Relaxed surfaces of Mg2Mn2Nb2O9 (P-3c1)

Miller indices refer to the conventional cell with roughly a = 5.2 Å, c = 14.2 Å. A slab's termination, or an adsorbate's site, needn't be the most stable one. Unless it was free, the lattice is the bulk crystal's, which may come from another functional.

A (0001) slab (4 Mg, 4 Mn, 4 Nb and 18 O atoms), relaxed in r2SCAN:
30
Lattice="5.211 0 0 -2.6055 4.5128 0 0 0 28.4462" pbc="T T F"
Mn 2.605 1.504 8.008
O 0.707 1.539 8.358
O -1.626 3.131 8.358
O 0.919 4.356 8.358
Nb 0 0 9.171
Mg 0 3.009 9.725
O 1.523 0.009 10.661
O 4.442 1.314 10.661
O 1.852 3.19 10.661
Mg 2.605 1.504 11.535
Nb 0 0 12.156
O 3.505 0.155 12.986
O 0.987 1.4 12.986
O 3.324 2.958 12.986
Mn 0 3.009 13.925
Mn 2.605 1.504 14.524
O -0.719 1.555 15.463
O 1.618 3.113 15.463
O -0.9 4.358 15.463
Nb 0 0 16.293
Mg 0 3.009 16.914
O 0.754 1.323 17.788
O -1.837 3.198 17.788
O 1.083 4.504 17.788
Mg 2.605 1.504 18.725
Nb 0 0 19.278
O 1.687 0.157 20.091
O 4.232 1.382 20.091
O 1.898 2.974 20.091
Mn 0 3.009 20.441

A (01-12) slab (12 Mg, 12 Mn, 12 Nb and 54 O atoms), relaxed in r2SCAN:
90
Lattice="5.211 0 0 0 16.8499 0 0 0 27.2593" pbc="T T F"
O 1.037 4.257 7.506
O 1.569 12.682 7.506
Mg 2.614 3.371 8.241
Mg 5.202 11.796 8.241
O 3.538 5.163 8.493
O 4.279 13.588 8.493
O 4.339 2.517 8.717
O 3.478 10.942 8.717
Nb 5.201 4.381 8.974
Nb 2.615 12.806 8.974
Mn 2.592 6.621 9.451
Mn 0.014 15.046 9.451
O 0.693 0.114 9.705
O 1.913 8.539 9.705
O 1.496 3.026 9.809
O 1.109 11.451 9.809
O 0.737 5.908 9.959
O 1.869 14.333 9.959
Nb 5.184 1.744 10.426
Nb 2.632 10.169 10.426
Mn 0.107 7.867 10.522
Mn 2.499 16.292 10.522
O 4.463 3.731 10.945
O 3.353 12.156 10.945
O 3.499 1.124 11.092
O 4.317 9.549 11.092
O 3.629 6.689 11.246
O 4.187 15.114 11.246
Mg 2.611 3.065 11.503
Mg 5.205 11.49 11.503
Mg 0.026 5.269 11.927
Mg 2.58 13.694 11.927
O 0.956 1.759 12.127
O 1.65 10.184 12.127
O 0.906 7.314 12.373
O 1.7 15.739 12.373
O 1.899 4.732 12.512
O 0.706 13.157 12.512
Nb 2.643 6.708 12.879
Nb 5.174 15.133 12.879
Mn 2.56 0.597 13.265
Mn 0.045 9.022 13.265
O 3.342 2.595 13.519
O 4.475 11.02 13.519
O 4.14 5.422 13.63
O 3.676 13.847 13.63
O 3.341 8.249 13.741
O 4.475 16.674 13.741
Mn 0.046 1.822 13.995
Mn 2.559 10.247 13.995
Nb 2.643 4.135 14.381
Nb 5.173 12.56 14.381
O 1.899 6.112 14.748
O 0.706 14.537 14.748
O 0.906 3.53 14.887
O 1.7 11.955 14.887
O 1.65 0.659 15.133
O 0.955 9.084 15.133
Mg 0.026 5.575 15.333
Mg 2.579 14 15.333
Mg 2.611 7.779 15.757
Mg 5.206 16.204 15.757
O 3.629 4.155 16.014
O 4.187 12.58 16.014
O 4.318 1.295 16.169
O 3.499 9.72 16.169
O 4.463 7.113 16.315
O 3.353 15.538 16.315
Mn 0.107 2.977 16.738
Mn 2.499 11.402 16.738
Nb 2.632 0.675 16.834
Nb 5.184 9.1 16.834
O 0.737 4.936 17.301
O 1.869 13.361 17.301
O 1.496 7.818 17.451
O 1.109 16.243 17.451
O 1.913 2.305 17.555
O 0.692 10.73 17.555
Mn 2.592 4.222 17.809
Mn 0.014 12.647 17.809
Nb 5.201 6.463 18.286
Nb 2.615 14.888 18.286
O 4.339 8.327 18.543
O 3.478 16.752 18.543
O 3.538 5.68 18.767
O 4.278 14.105 18.767
Mg 2.614 7.473 19.019
Mg 5.202 15.898 19.019
O 1.037 6.586 19.755
O 1.569 15.011 19.755

A (10-10) slab (12 Mg, 12 Mn, 12 Nb and 54 O atoms), relaxed in r2SCAN:
90
Lattice="5.211 0 0 0 14.2287 0 0 0 26.9234" pbc="T T F"
O 3.606 1.214 7.409
O 1.605 8.328 7.409
O 3.925 5.721 7.548
O 1.286 12.836 7.548
Mn 0.024 0.176 7.628
Mn 5.187 7.29 7.628
O 1.951 3.579 7.678
O 3.26 10.693 7.678
Mg 0.18 4.351 7.763
Mg 5.031 11.465 7.763
Nb 2.719 2.045 8.784
O 1.063 5.895 8.78
Nb 2.492 9.16 8.784
O 4.148 13.009 8.78
Nb 2.769 5.04 8.948
Nb 2.442 12.154 8.948
O 4.223 3.51 9.013
O 0.988 10.625 9.013
O 1.001 1.231 9.057
O 4.21 8.345 9.057
O 1.942 3.604 10.242
O 3.269 10.719 10.242
O 3.626 1.245 10.322
O 1.585 8.359 10.322
Mg 0.111 2.69 10.489
O 3.437 5.887 10.506
Mn 0.075 6.86 10.485
Mg 5.099 9.805 10.489
O 1.774 13.001 10.506
Mn 5.136 13.974 10.485
Mn 2.613 0.328 11.925
O 0.745 1.252 11.899
Mn 2.598 7.442 11.925
O 4.466 8.366 11.899
Mg 2.655 4.383 11.953
Mg 2.556 11.498 11.953
O 1.046 5.883 12.054
O 4.165 12.997 12.054
O 4.514 3.565 12.16
O 0.697 10.679 12.16
O 3.541 5.875 13.313
O 1.67 12.99 13.313
Nb 0.033 5.056 13.438
Nb 5.178 12.17 13.438
Nb 0.033 2.059 13.485
O 1.558 3.557 13.462
Nb 5.178 9.173 13.485
O 3.653 10.672 13.462
O 3.541 1.239 13.611
O 1.67 8.354 13.611
O 4.514 3.55 14.764
O 0.697 10.664 14.764
O 1.046 1.232 14.87
O 4.165 8.346 14.87
Mg 2.654 2.731 14.97
O 0.745 5.863 15.024
Mn 2.613 6.787 14.998
Mg 2.556 9.846 14.97
O 4.466 12.977 15.024
Mn 2.598 13.901 14.998
Mn 0.075 0.255 16.439
O 3.437 1.228 16.417
Mg 0.111 4.424 16.435
Mn 5.136 7.369 16.439
O 1.774 8.342 16.417
Mg 5.099 11.539 16.435
O 3.626 5.87 16.601
O 1.585 12.984 16.601
O 1.942 3.51 16.681
O 3.269 10.624 16.681
O 4.223 3.604 17.91
O 1.001 5.884 17.867
O 0.988 10.719 17.91
O 4.21 12.998 17.867
Nb 2.768 2.075 17.975
Nb 2.443 9.189 17.975
O 1.063 1.22 18.143
Nb 2.719 5.069 18.139
O 4.148 8.334 18.143
Nb 2.492 12.184 18.139
Mg 0.18 2.764 19.16
O 1.951 3.536 19.245
Mg 5.031 9.878 19.16
O 3.26 10.65 19.245
Mn 0.024 6.939 19.296
Mn 5.187 14.053 19.296
O 3.925 1.393 19.376
O 1.286 8.508 19.376
O 3.606 5.901 19.515
O 1.605 13.016 19.515

A (01-14) slab (16 Mg, 16 Mn, 16 Nb and 72 O atoms), relaxed in r2SCAN:
120
Lattice="5.211 0 0 0 22.985 0 0 0 25.9546" pbc="T T F"
O 3.655 5.854 7.408
O 1.503 1.862 7.557
O 1.582 17.59 7.596
O 4.266 11.712 7.86
O 0.918 6.836 8.073
O 0.636 14.655 8.113
O 4.457 3.065 8.338
O 4.304 18.689 8.313
Mg 5.169 4.917 8.447
O 0.504 22.359 8.377
Nb 0.131 1.366 8.603
Mg 0.033 16.729 8.56
Nb 2.645 6.513 8.698
Nb 0.096 12.942 8.703
Mn 5.148 20.496 8.683
Mg 2.655 2.721 8.947
Mn 2.897 10.463 8.929
Nb 2.586 18.241 8.924
O 3.301 8.409 9.106
Mg 2.489 14.526 9.115
O 1.799 12.348 9.207
Mn 2.391 22.093 9.155
O 1.878 4.63 9.277
O 3.393 16.264 9.317
O 1.87 19.991 9.349
O 3.438 0.767 9.362
Mn 0.054 7.974 9.456
O 4.124 5.831 10.094
O 1.039 9.667 10.141
O 4.171 13.497 10.085
O 0.987 1.802 10.24
O 1.092 17.276 10.229
O 4.2 21.048 10.482
O 1.705 6.797 10.824
O 3.589 10.67 10.882
O 1.849 14.65 11.002
O 3.313 3.121 11.078
O 3.34 18.277 11.068
Mg 2.614 8.554 11.24
O 1.685 22.058 11.244
Nb 2.557 4.844 11.259
Mn 2.645 12.496 11.313
Mn 2.64 1.013 11.351
Nb 2.59 16.426 11.38
Mg 2.576 20.13 11.469
Nb 0.074 10.254 11.692
Mn 5.179 2.554 11.846
Mg 5.175 6.307 11.789
Mg 5.195 17.933 11.803
O 4.509 8.276 11.931
Mn 0.015 14.103 11.861
Nb 5.173 21.704 11.93
O 0.751 12.006 12.002
O 0.873 4.43 12.058
O 4.299 15.957 12.111
O 4.476 0.442 12.243
O 0.749 19.735 12.34
O 3.534 5.47 12.769
O 1.546 9.33 12.821
O 1.597 16.898 12.924
O 3.613 13.176 13.035
O 3.664 20.745 13.137
O 1.675 1.619 13.188
O 4.46 10.339 13.617
O 0.734 6.648 13.715
O 0.91 14.117 13.847
O 4.337 2.66 13.9
Nb 0.036 8.37 14.028
O 4.458 18.069 13.956
O 0.701 21.799 14.026
Mn 0.031 4.536 14.112
Mn 5.194 15.971 14.098
Mg 0.035 0.782 14.169
Mg 0.014 12.141 14.156
Nb 5.136 19.82 14.266
Mg 2.634 9.945 14.489
Mn 2.57 6.077 14.607
Nb 2.619 13.648 14.578
Mn 2.565 17.577 14.646
Nb 2.653 2.245 14.699
O 3.525 8.016 14.713
Mg 2.596 21.52 14.719
O 1.896 3.968 14.879
O 1.869 11.797 14.89
O 3.36 15.424 14.956
O 3.505 0.292 15.134
O 1.62 19.404 15.076
O 1.009 9.026 15.476
O 4.223 5.287 15.718
O 4.118 12.798 15.729
O 4.172 20.407 15.817
O 1.086 1.258 15.863
O 1.038 16.577 15.873
Mn 5.156 22.1 16.502
O 1.772 6.322 16.596
O 3.34 10.083 16.609
O 1.817 13.81 16.641
O 3.332 2.459 16.681
Mn 2.819 7.981 16.803
Mg 2.721 15.547 16.844
O 3.41 17.726 16.751
O 1.909 21.666 16.851
Mg 2.555 4.368 17.011
Nb 2.624 11.833 17.035
Mn 2.311 19.612 17.03
Nb 2.565 0.576 17.26
Mn 0.062 9.578 17.276
Nb 5.113 17.132 17.255
Nb 5.078 5.723 17.355
Mg 5.177 13.345 17.398
Mg 0.041 2.172 17.511
O 0.753 4.024 17.62
O 4.706 7.715 17.581
O 0.905 11.385 17.645
O 4.573 15.419 17.845
O 4.292 0.253 17.885
O 0.943 18.363 18.098
O 3.707 5.227 18.401
O 3.628 12.485 18.362
O 1.554 1.235 18.551
